Relaxed structures from a DFT study of AlHMe2 adsorbed on Si(100)-(2×1), with one Cl on each dimer atom

They can include metastable forms and reference structures, such as a clean host or a free molecule. Learned potentials proposed many of the starting structures, and made any amorphous part.

A slab (AlC2Cl8H23Si56), relaxed in r2SCAN+rVV10 with the first 32 atoms held:
90
Lattice="10.8715 0 0 0 10.8715 0 0 0 32" pbc="T T F"
H 0.805 0.805 5.004
H 6.24 0.804 5
H 1.913 1.913 5.004
H 7.35 1.914 5
H 3.523 3.523 5.004
H 8.958 3.522 5
H 4.63 4.63 5.004
H 10.068 4.632 5
H 0.804 6.24 5
H 6.241 6.241 5.004
H 7.348 7.348 5.004
H 1.914 7.35 5
H 3.522 8.958 5
H 8.959 8.959 5.004
H 4.632 10.068 5
H 10.066 10.066 5.004
Si 0 0 5.927
Si 5.436 0 5.927
Si 2.718 2.718 5.927
Si 8.154 2.718 5.927
Si 0 5.436 5.927
Si 5.436 5.436 5.927
Si 2.718 8.154 5.927
Si 8.154 8.154 5.927
Si 4.077 1.359 7.286
Si 9.513 1.359 7.286
Si 1.359 4.077 7.286
Si 6.795 4.077 7.286
Si 4.077 6.795 7.286
Si 9.513 6.795 7.286
Si 1.359 9.513 7.286
Si 6.795 9.513 7.286
Si 8.131 0.02 8.642
Si 5.457 2.695 8.643
Si 10.849 2.745 8.643
Si 8.175 5.415 8.642
Si 2.693 5.458 8.642
Si 0.021 8.132 8.643
Si 5.416 8.175 8.644
Si 2.745 10.849 8.642
Si 1.365 1.364 9.912
Si 4.071 4.075 9.919
Si 6.792 6.79 9.925
Si 9.509 9.509 9.921
Si 6.795 1.356 10.078
Si 9.511 4.085 10.08
Si 1.359 6.798 10.079
Si 4.082 9.513 10.082
Si 0.003 0.006 11.222
Si 2.718 2.716 11.245
Si 5.425 5.434 11.241
Si 8.152 8.148 11.249
Si 8.153 2.719 11.467
Si 10.868 5.449 11.483
Si 2.719 8.155 11.475
Si 5.446 10.864 11.485
Si 9.585 1.291 12.701
Si 4.014 1.42 12.727
Si 1.42 4.015 12.721
Si 6.721 4.139 12.712
Si 4.146 6.735 12.73
Si 9.435 6.866 12.749
Si 6.871 9.429 12.74
Si 1.283 9.587 12.707
Si 2.207 0.507 13.927
Si 0.5 2.216 13.926
Si 4.924 3.225 13.934
Si 3.22 4.93 13.927
Si 7.64 5.917 13.945
Si 10.36 8.681 13.942
Si 5.939 7.642 13.968
Si 8.632 10.415 13.957
Cl 7.88 0.411 15.664
Cl 0.428 7.979 15.714
Cl 8.14 5.229 15.816
Cl 2.681 0.022 15.873
Cl 0.017 2.692 15.871
Cl 5.33 2.786 15.902
Cl 2.757 5.36 15.889
Cl 5.339 8.136 15.875
H 8.463 8.359 15.875
H 10.356 10.788 17.198
Al 9.328 8.393 17.262
C 9.971 10.103 17.956
H 9.865 6.019 18.118
C 9.262 6.86 18.472
H 9.19 10.642 18.501
H 8.246 6.48 18.605
H 10.781 9.915 18.67
H 9.64 7.141 19.459

A slab (AlC2Cl8H23Si56), relaxed in r2SCAN+rVV10 with the first 32 atoms held:
90
Lattice="10.8715 0 0 0 10.8715 0 0 0 32" pbc="T T F"
H 0.805 0.805 5.004
H 6.24 0.804 5
H 1.913 1.913 5.004
H 7.35 1.914 5
H 3.523 3.523 5.004
H 8.958 3.522 5
H 4.63 4.63 5.004
H 10.068 4.632 5
H 0.804 6.24 5
H 6.241 6.241 5.004
H 7.348 7.348 5.004
H 1.914 7.35 5
H 3.522 8.958 5
H 8.959 8.959 5.004
H 4.632 10.068 5
H 10.066 10.066 5.004
Si 0 0 5.927
Si 5.436 0 5.927
Si 2.718 2.718 5.927
Si 8.154 2.718 5.927
Si 0 5.436 5.927
Si 5.436 5.436 5.927
Si 2.718 8.154 5.927
Si 8.154 8.154 5.927
Si 4.077 1.359 7.286
Si 9.513 1.359 7.286
Si 1.359 4.077 7.286
Si 6.795 4.077 7.286
Si 4.077 6.795 7.286
Si 9.513 6.795 7.286
Si 1.359 9.513 7.286
Si 6.795 9.513 7.286
Si 8.132 0.022 8.644
Si 5.459 2.695 8.642
Si 10.85 2.74 8.644
Si 8.177 5.414 8.641
Si 2.696 5.458 8.642
Si 0.021 8.133 8.643
Si 5.413 8.177 8.643
Si 2.74 10.85 8.642
Si 1.357 1.356 9.922
Si 4.078 4.076 9.919
Si 6.799 6.797 9.919
Si 9.512 9.513 9.925
Si 6.794 1.358 10.078
Si 9.511 4.077 10.078
Si 1.358 6.796 10.076
Si 4.076 9.515 10.078
Si 2.72 2.714 11.239
Si 5.442 5.434 11.235
Si 8.153 8.154 11.248
Si 0 10.87 11.248
Si 5.435 0.002 11.478
Si 8.153 2.717 11.475
Si 10.868 5.44 11.472
Si 2.714 8.158 11.472
Si 9.578 1.294 12.727
Si 4.007 1.425 12.729
Si 1.417 4.004 12.712
Si 6.728 4.145 12.724
Si 4.151 6.734 12.706
Si 9.447 6.861 12.73
Si 6.858 9.447 12.729
Si 1.292 9.579 12.733
Si 2.213 0.503 13.95
Si 0.501 2.215 13.943
Si 4.937 3.219 13.945
Si 3.224 4.931 13.894
Si 7.651 5.938 13.943
Si 5.939 7.646 13.942
Si 10.365 8.658 13.947
Si 8.654 10.37 13.941
Cl 2.627 5.585 15.789
Cl 2.714 0.006 15.877
Cl 0.002 2.737 15.866
Cl 5.444 2.729 15.871
Cl 8.14 5.442 15.878
Cl 5.434 8.119 15.878
Cl 10.84 8.166 15.887
Cl 8.154 10.869 15.872
H 2.793 2.909 17.846
H 5.337 5.029 17.975
H 0.329 5.041 18.102
Al 2.841 4.444 18.274
H 1.254 6.442 18.647
C 4.561 5.269 18.707
C 1.168 5.355 18.728
H 4.496 6.359 18.776
H 4.931 4.912 19.675
H 0.882 5.142 19.764

A slab (AlC2Cl8H23Si56), relaxed in r2SCAN+rVV10 with the first 32 atoms held:
90
Lattice="10.8715 0 0 0 10.8715 0 0 0 32" pbc="T T F"
H 0.805 0.805 5.004
H 6.24 0.804 5
H 1.913 1.913 5.004
H 7.35 1.914 5
H 3.523 3.523 5.004
H 8.958 3.522 5
H 4.63 4.63 5.004
H 10.068 4.632 5
H 0.804 6.24 5
H 6.241 6.241 5.004
H 7.348 7.348 5.004
H 1.914 7.35 5
H 3.522 8.958 5
H 8.959 8.959 5.004
H 4.632 10.068 5
H 10.066 10.066 5.004
Si 0 0 5.927
Si 5.436 0 5.927
Si 2.718 2.718 5.927
Si 8.154 2.718 5.927
Si 0 5.436 5.927
Si 5.436 5.436 5.927
Si 2.718 8.154 5.927
Si 8.154 8.154 5.927
Si 4.077 1.359 7.286
Si 9.513 1.359 7.286
Si 1.359 4.077 7.286
Si 6.795 4.077 7.286
Si 4.077 6.795 7.286
Si 9.513 6.795 7.286
Si 1.359 9.513 7.286
Si 6.795 9.513 7.286
Si 8.133 0.02 8.645
Si 5.459 2.691 8.642
Si 10.85 2.743 8.642
Si 8.176 5.415 8.643
Si 2.691 5.459 8.642
Si 0.021 8.133 8.642
Si 5.417 8.177 8.642
Si 2.741 10.851 8.644
Si 1.361 1.365 9.919
Si 4.072 4.071 9.911
Si 6.799 6.799 9.922
Si 9.518 9.515 9.926
Si 6.795 1.354 10.082
Si 9.511 4.077 10.079
Si 1.352 6.796 10.08
Si 4.081 9.512 10.078
Si 0.003 0.012 11.241
Si 2.72 2.718 11.245
Si 5.428 5.433 11.221
Si 8.161 8.154 11.252
Si 8.153 2.716 11.475
Si 10.861 5.439 11.484
Si 2.719 8.154 11.467
Si 5.444 10.861 11.485
Si 9.574 1.29 12.732
Si 4.017 1.421 12.726
Si 1.422 4.015 12.723
Si 6.72 4.152 12.703
Si 4.146 6.722 12.703
Si 6.878 9.436 12.742
Si 1.298 9.586 12.71
Si 9.444 6.872 12.751
Si 2.213 0.511 13.933
Si 0.507 2.215 13.929
Si 4.93 3.227 13.927
Si 3.222 4.935 13.928
Si 7.629 5.944 13.939
Si 10.393 8.668 13.946
Si 5.896 7.673 13.959
Si 8.667 10.368 13.969
Cl 8.323 4.987 15.707
Cl 5.042 8.412 15.677
Cl 0.219 8.174 15.814
Cl 2.659 0.102 15.9
Cl 8.172 0.093 15.876
Cl 0.079 2.677 15.892
Cl 5.415 2.751 15.872
Cl 2.749 5.416 15.874
H 7.974 7.828 15.896
H 5.541 5.949 17.232
Al 7.949 6.943 17.271
C 6.236 6.328 17.984
H 10.34 6.37 18.052
C 9.504 6.949 18.454
H 5.71 7.12 18.528
H 9.884 7.958 18.636
H 6.416 5.518 18.7
H 9.242 6.517 19.424

A slab (AlC2Cl8H23Si56), relaxed in r2SCAN+rVV10 with the first 32 atoms held:
90
Lattice="10.8715 0 0 0 10.8715 0 0 0 32" pbc="T T F"
H 0.805 0.805 5.004
H 6.24 0.804 5
H 1.913 1.913 5.004
H 7.35 1.914 5
H 3.523 3.523 5.004
H 8.958 3.522 5
H 4.63 4.63 5.004
H 10.068 4.632 5
H 0.804 6.24 5
H 6.241 6.241 5.004
H 7.348 7.348 5.004
H 1.914 7.35 5
H 3.522 8.958 5
H 8.959 8.959 5.004
H 4.632 10.068 5
H 10.066 10.066 5.004
Si 0 0 5.927
Si 5.436 0 5.927
Si 2.718 2.718 5.927
Si 8.154 2.718 5.927
Si 0 5.436 5.927
Si 5.436 5.436 5.927
Si 2.718 8.154 5.927
Si 8.154 8.154 5.927
Si 4.077 1.359 7.286
Si 9.513 1.359 7.286
Si 1.359 4.077 7.286
Si 6.795 4.077 7.286
Si 4.077 6.795 7.286
Si 9.513 6.795 7.286
Si 1.359 9.513 7.286
Si 6.795 9.513 7.286
Si 8.132 0.022 8.643
Si 5.458 2.696 8.643
Si 10.849 2.74 8.643
Si 8.175 5.414 8.643
Si 2.696 5.458 8.642
Si 0.022 8.132 8.643
Si 5.415 8.175 8.643
Si 2.74 10.85 8.642
Si 1.359 1.36 9.921
Si 4.078 4.079 9.922
Si 6.795 6.795 9.923
Si 9.511 9.512 9.922
Si 6.795 1.359 10.078
Si 9.512 4.077 10.078
Si 1.359 6.794 10.078
Si 4.077 9.513 10.076
Si 10.87 0.002 11.241
Si 2.717 2.72 11.242
Si 5.436 5.437 11.246
Si 8.153 8.153 11.246
Si 8.154 2.719 11.475
Si 0 5.436 11.476
Si 2.72 8.152 11.474
Si 5.437 10.87 11.473
Si 9.577 1.291 12.725
Si 4.014 1.429 12.719
Si 1.427 4.012 12.726
Si 6.729 4.143 12.727
Si 4.144 6.73 12.728
Si 9.447 6.861 12.727
Si 6.859 9.445 12.727
Si 1.289 9.575 12.718
Si 2.211 0.506 13.916
Si 0.501 2.216 13.94
Si 4.932 3.223 13.941
Si 3.221 4.936 13.942
Si 7.651 5.939 13.941
Si 5.94 7.65 13.946
Si 10.367 8.659 13.941
Si 8.654 10.369 13.941
Cl 2.784 10.812 15.838
Cl 0.013 2.704 15.878
Cl 5.426 2.716 15.872
Cl 2.72 5.433 15.873
Cl 8.153 5.438 15.872
Cl 5.446 8.144 15.879
Cl 0.002 8.174 15.873
Cl 8.151 10.867 15.871
H 10.622 0.167 17.681
H 2.941 2.908 17.662
Al 2.098 0.668 18.58
C 2.408 2.597 18.565
H 1.488 3.184 18.614
C 0.294 10.792 18.598
H 0.275 9.706 18.706
H 3.354 10.58 18.8
H 10.578 0.344 19.42
H 3.04 2.897 19.407

A slab (AlC2Cl8H23Si56), relaxed in r2SCAN+rVV10 with the first 32 atoms held:
90
Lattice="10.8715 0 0 0 10.8715 0 0 0 32" pbc="T T F"
H 0.805 0.805 5.004
H 6.24 0.804 5
H 1.913 1.913 5.004
H 7.35 1.914 5
H 3.523 3.523 5.004
H 8.958 3.522 5
H 4.63 4.63 5.004
H 10.068 4.632 5
H 0.804 6.24 5
H 6.241 6.241 5.004
H 7.348 7.348 5.004
H 1.914 7.35 5
H 3.522 8.958 5
H 8.959 8.959 5.004
H 4.632 10.068 5
H 10.066 10.066 5.004
Si 0 0 5.927
Si 5.436 0 5.927
Si 2.718 2.718 5.927
Si 8.154 2.718 5.927
Si 0 5.436 5.927
Si 5.436 5.436 5.927
Si 2.718 8.154 5.927
Si 8.154 8.154 5.927
Si 4.077 1.359 7.286
Si 9.513 1.359 7.286
Si 1.359 4.077 7.286
Si 6.795 4.077 7.286
Si 4.077 6.795 7.286
Si 9.513 6.795 7.286
Si 1.359 9.513 7.286
Si 6.795 9.513 7.286
Si 8.132 0.023 8.643
Si 5.457 2.697 8.642
Si 10.85 2.74 8.642
Si 8.176 5.414 8.643
Si 2.697 5.458 8.643
Si 0.022 8.133 8.643
Si 5.414 8.176 8.642
Si 2.74 10.849 8.643
Si 1.36 1.36 9.922
Si 4.078 4.077 9.922
Si 6.794 6.795 9.921
Si 9.513 9.514 9.922
Si 6.795 1.361 10.076
Si 9.514 4.078 10.078
Si 1.359 6.796 10.077
Si 4.077 9.512 10.078
Si -0.001 0.003 11.244
Si 2.716 2.72 11.243
Si 5.435 5.438 11.244
Si 8.152 8.156 11.241
Si 5.434 0.004 11.473
Si 8.152 2.721 11.474
Si 0.005 5.434 11.475
Si 2.721 8.151 11.476
Si 9.578 1.298 12.725
Si 4.011 1.429 12.724
Si 1.441 4.02 12.73
Si 6.728 4.145 12.725
Si 4.134 6.715 12.73
Si 9.446 6.86 12.718
Si 6.86 9.451 12.722
Si 1.296 9.581 12.722
Si 2.213 0.508 13.935
Si 0.506 2.223 13.93
Si 4.92 3.237 13.932
Si 7.652 5.941 13.937
Si 5.937 7.648 13.922
Si 10.365 8.661 13.925
Si 8.656 10.372 13.936
Si 3.213 4.942 13.987
C 2.795 5.359 15.779
H 1.99 6.098 15.804
Cl 2.704 0.014 15.877
Cl 0.029 2.745 15.868
Cl 5.414 2.743 15.878
Cl 8.153 5.455 15.873
Cl 5.422 8.138 15.865
Cl 10.847 8.15 15.867
Cl 8.164 10.864 15.874
H 2.472 4.444 16.283
H 3.691 5.758 16.262
H 2.531 8.246 17.466
Cl 0.177 5.534 18.413
C 2.769 7.834 18.45
Al 2.236 5.978 18.588
H 3.836 7.981 18.625
H 3.162 4.771 19.002
H 2.223 8.441 19.178

A slab (AlC2Cl8H23Si56), relaxed in r2SCAN+rVV10 with the first 32 atoms held:
90
Lattice="10.8715 0 0 0 10.8715 0 0 0 32" pbc="T T F"
H 0.805 0.805 5.004
H 6.24 0.804 5
H 1.913 1.913 5.004
H 7.35 1.914 5
H 3.523 3.523 5.004
H 8.958 3.522 5
H 4.63 4.63 5.004
H 10.068 4.632 5
H 0.804 6.24 5
H 6.241 6.241 5.004
H 7.348 7.348 5.004
H 1.914 7.35 5
H 3.522 8.958 5
H 8.959 8.959 5.004
H 4.632 10.068 5
H 10.066 10.066 5.004
Si 0 0 5.927
Si 5.436 0 5.927
Si 2.718 2.718 5.927
Si 8.154 2.718 5.927
Si 0 5.436 5.927
Si 5.436 5.436 5.927
Si 2.718 8.154 5.927
Si 8.154 8.154 5.927
Si 4.077 1.359 7.286
Si 9.513 1.359 7.286
Si 1.359 4.077 7.286
Si 6.795 4.077 7.286
Si 4.077 6.795 7.286
Si 9.513 6.795 7.286
Si 1.359 9.513 7.286
Si 6.795 9.513 7.286
Si 8.13 0.022 8.641
Si 5.457 2.696 8.642
Si 10.852 2.739 8.643
Si 8.181 5.413 8.643
Si 2.695 5.457 8.642
Si 0.023 8.13 8.644
Si 5.413 8.18 8.64
Si 2.739 10.851 8.646
Si 1.359 1.361 9.928
Si 4.073 4.074 9.92
Si 6.8 6.802 9.91
Si 9.51 9.512 9.918
Si 6.794 1.359 10.076
Si 9.521 4.076 10.082
Si 1.36 6.791 10.08
Si 4.076 9.512 10.082
Si 10.864 -0.001 11.24
Si 5.434 5.449 11.219
Si 8.152 8.155 11.242
Si 2.713 2.724 11.255
Si 5.435 0.005 11.477
Si 8.156 2.715 11.471
Si 0.016 5.425 11.488
Si 2.723 8.143 11.477
Si 9.581 1.295 12.73
Si 3.998 1.422 12.732
Si 6.724 4.157 12.69
Si 4.142 6.699 12.723
Si 9.448 6.854 12.717
Si 6.859 9.45 12.726
Si 1.292 9.575 12.711
Si 1.456 4.018 12.762
Si 2.206 0.486 13.947
Si 4.92 3.249 13.896
Si 7.643 5.944 13.924
Si 5.931 7.649 13.923
Si 10.363 8.657 13.922
Si 8.659 10.365 13.938
Si 0.504 2.215 13.951
Si 3.203 4.976 14.048
H 2.19 6.593 15.58
Cl 5.84 2.561 15.696
C 2.683 5.63 15.723
Cl 2.723 10.743 15.836
Cl 10.799 2.711 15.867
Cl 8.122 5.452 15.868
Cl 5.441 8.124 15.871
Cl 10.815 8.175 15.877
Cl 8.195 10.791 15.897
H 1.994 4.942 16.212
H 3.547 5.785 16.369
H 2.986 2.872 16.645
Al 4.251 2.856 17.608
H 5.343 5.189 17.659
C 4.997 4.466 18.403
Cl 4.635 1.024 18.609
H 5.856 4.219 19.033
H 4.271 4.981 19.038

The free adsorbate (AlC2H7), relaxed in r2SCAN+rVV10:
10
AlC2H7
Al 0.024 0.326 -0.629
H 0.087 1.079 -2.03
C 1.642 0.224 0.452
H 2.355 -0.473 -0.002
H 1.465 -0.12 1.473
H 2.16 1.185 0.504
C -1.662 -0.451 -0.04
H -1.533 -1.258 0.684
H -2.27 0.316 0.455
H -2.267 -0.828 -0.868
